Relaxed surfaces of TaInN2 (I-42d)

Miller indices refer to the conventional cell with roughly a = 5.6 Å, c = 8.5 Å. A slab's termination, or an adsorbate's site, needn't be the most stable one. Unless it was free, the lattice is the bulk crystal's, which may come from another functional.

A (101) slab (6 In, 12 N and 6 Ta atoms), relaxed in r2SCAN+rVV10 with the first 8 atoms held:
24
Lattice="5.7928 0 0 -2.8964 5.2357 0 0 0 28.1707" pbc="T T F"
Ta 2.896 2.031 12.276
N 1.448 3.303 12.332
N 2.24 0.322 12.879
N 4.345 2.576 13.426
Ta 0 3.848 13.482
In 0 0.429 14.689
N 0.657 3.955 15.292
In 2.896 2.246 15.895
In 1.863 3.791 7.051
N 3.265 1.86 7.695
N 0.584 2.359 8.641
N -1.524 4.566 8.773
Ta -1.299 2.709 8.913
Ta 1.99 1.159 8.965
N 3.339 1.882 10.351
In 5.73 0.099 11.618
N -0.645 1.578 16.775
Ta -0.188 3.49 16.919
N -2.004 4.199 16.887
Ta 5.455 0.042 17.965
N 1.011 4.098 18.321
N 0.536 0.578 19.545
In 1.524 2.533 20.061
In -1.364 4.136 20.554

A (100) slab (8 In, 16 N and 8 Ta atoms), relaxed in r2SCAN+rVV10 with the first 14 atoms held:
32
Lattice="5.7928 0 0 0 8.7233 0 0 0 26.4856" pbc="T T F"
N 4.345 1.09 11.138
Ta 0 0 11.795
Ta 2.896 2.181 11.795
In 0 4.362 11.795
In 2.896 6.542 11.795
N 1.448 1.09 12.451
N 3.553 3.271 13.243
N 5.136 7.633 13.243
N 1.448 5.452 14.034
In 2.896 0 14.691
In 0 2.181 14.691
Ta 2.896 4.362 14.691
Ta 0 6.542 14.691
N 4.345 5.452 15.348
In 3.255 7.137 6.805
N 4.967 7.928 8.182
N 1.869 5.688 8.328
In 4.286 1.191 8.728
Ta 3.035 4.291 8.951
Ta 0.183 6.542 9.043
N 4.674 5.1 9.377
N 2.296 3.484 10.477
N 0.759 7.328 10.68
N 2.137 2.966 15.805
N 0.6 7.845 16.008
N 4.015 0.738 17.109
Ta 2.714 2.181 17.443
Ta 5.655 8.653 17.535
In 4.404 5.553 17.758
N 1.027 1.327 18.158
N 3.722 3.566 18.304
In 5.434 2.775 19.681

A (101) slab (12 In, 24 N and 12 Ta atoms), relaxed in r2SCAN+rVV10 with the first 22 atoms held:
48
Lattice="5.9835 0 0 -0.3753 10.1378 0 0 0 29.3771" pbc="T T F"
In 3.179 4.861 11.672
In 0 9.93 11.672
N -0.036 2.58 12.276
N 2.768 7.649 12.276
In 3.367 1.447 12.879
In 0.188 6.516 12.879
Ta 0.375 3.102 14.085
N 2.189 3.754 14.141
Ta 3.179 8.171 14.085
N 4.993 8.823 14.141
N 5.181 4.505 14.689
N 2.001 9.574 14.689
N 0.151 1.571 15.236
N 2.955 6.64 15.236
Ta 3.367 4.757 15.292
Ta 0.188 9.826 15.292
In 3.555 1.344 16.498
In 0.375 6.412 16.498
N 3.143 4.131 17.101
N -0.036 9.2 17.101
In 0.563 2.999 17.705
In 3.367 8.068 17.705
In 1.046 2.007 7.348
In 1.342 8.745 7.616
N 2.778 0.351 8.056
N 5.46 2.092 9.163
Ta 0.062 6.608 9.281
Ta 3.682 1.266 9.457
N 4.296 7.082 9.735
N 1.199 8.007 9.827
N 0.538 4.975 10.109
N 2.378 2.5 10.212
Ta 0.538 3.049 10.473
Ta 3.019 8.287 10.546
N 3.755 10.074 10.803
N 4.985 1.228 18.495
N 1.938 1.116 18.835
Ta 0.061 10.077 18.75
Ta 3.153 4.853 18.902
N 4.521 6.242 18.925
N 1.526 5.839 19.433
Ta 3.586 1.583 19.774
N 0.011 8.562 20.035
Ta -0.039 6.687 20.079
N 3.64 3.472 20.191
N 4.1 0.735 21.409
In 4.344 8.856 21.7
In 4.478 2.81 22.398

A (112) slab (16 In, 32 N and 16 Ta atoms), relaxed in r2SCAN+rVV10 with the first 28 atoms held:
64
Lattice="5.9835 0 0 0 16.3845 0 0 0 26.8434" pbc="T T F"
N 2.189 0.56 11.252
N 5.181 1.488 11.252
N 2.189 8.752 11.252
N 5.181 9.681 11.252
Ta 0.375 0 11.59
Ta 3.367 2.048 11.59
In 0.375 4.096 11.59
In 3.367 6.144 11.59
Ta 0.375 8.192 11.59
Ta 3.367 10.24 11.59
In 0.375 12.288 11.59
In 3.367 14.336 11.59
N 3.143 2.608 13.422
N 0.151 7.633 13.422
N 3.143 10.8 13.422
N 0.151 15.825 13.422
N 5.368 4.656 14.238
N 2.377 5.585 14.238
N 5.368 12.848 14.238
N 2.377 13.777 14.238
In 3.555 0 14.576
In 0.563 2.048 14.576
Ta 3.555 4.096 14.576
Ta 0.563 6.144 14.576
In 3.555 8.192 14.576
In 0.563 10.24 14.576
Ta 3.555 12.288 14.576
Ta 0.563 14.336 14.576
N 4.418 12.973 8.369
N 1.426 13.651 8.369
In 4.697 0.726 8.607
In 1.705 9.514 8.607
Ta 2.682 12.297 8.708
Ta 5.674 14.328 8.708
N 0.048 4.487 8.781
N 3.039 5.753 8.781
In 1.174 2.289 8.881
N 3.356 2.406 8.861
N 0.364 7.834 8.861
In 4.165 7.951 8.881
Ta 4.119 4.17 9.172
Ta 1.127 6.071 9.172
N 2.652 11.721 10.493
N 5.644 14.904 10.493
N 4.065 4.083 11.082
N 1.074 6.157 11.082
N 4.956 1.231 15.954
N 1.965 9.009 15.954
N 3.225 11.651 16.413
N 0.233 14.973 16.413
N 3.404 3.754 16.552
N 0.412 6.487 16.552
Ta 0.283 0.286 17.173
In 1.076 4.083 17.19
In 4.068 6.158 17.19
Ta 3.275 9.954 17.173
N 2.184 0.928 17.325
Ta 3.811 1.91 17.341
Ta 0.819 8.33 17.341
N 5.176 9.313 17.325
N 4.937 0.783 18.528
N 1.945 9.457 18.528
In 0.321 11.196 18.651
In 3.313 15.428 18.651

A (213) slab (12 In, 24 N and 12 Ta atoms), relaxed in r2SCAN+rVV10 with the first 18 atoms held:
48
Lattice="5.9835 0 0 2.8041 12.6459 0 0 0 26.4158" pbc="T T F"
N 5.759 6.984 11.229
N 4.993 3.899 11.319
Ta 3.179 3.275 11.515
N 2.001 4.802 11.538
Ta 6.171 5.265 11.999
N 2.768 10.062 11.976
In 3.179 7.256 12.483
In 6.171 9.246 12.966
N 2.955 2.299 13.163
N 4.993 11.86 13.253
Ta 3.179 11.236 13.45
N 5.181 0.116 13.472
Ta 3.367 0.58 13.933
N 5.947 5.377 13.911
In 6.359 2.57 14.417
In 3.367 4.56 14.9
N 2.955 10.26 15.097
N 2.189 7.174 15.187
N 0.887 0.886 7.792
N 3.888 1.226 7.908
In 6.952 4.803 8.158
Ta 2.234 2.018 8.34
N 5.708 6.527 8.3
In 3.496 6.398 8.488
Ta 5.348 0.394 8.78
N 8.189 11.177 9.168
Ta 6.2 7.864 9.615
N 2.182 8.099 9.628
N 5.025 9.445 9.709
Ta 3.11 9.734 10.094
N 2.165 2.22 10.217
In 5.944 11.487 10.437
In 6.07 1.825 11.227
N 5.251 8.07 15.067
Ta 6.383 6.546 15.392
Ta 3.506 8.488 15.784
N 3.049 0.654 15.889
N 1.674 3.354 16.023
In 7.062 10.884 16.389
Ta 2.907 2.16 17.03
N 6.139 5.667 17.156
N 4.76 2.812 17.308
Ta 6.407 3.772 17.491
N 3.5 8.38 17.68
In 5.868 0.799 18.372
N 1.555 2.375 18.443
In 7.5 8.401 18.482
In 4.733 6.845 18.842
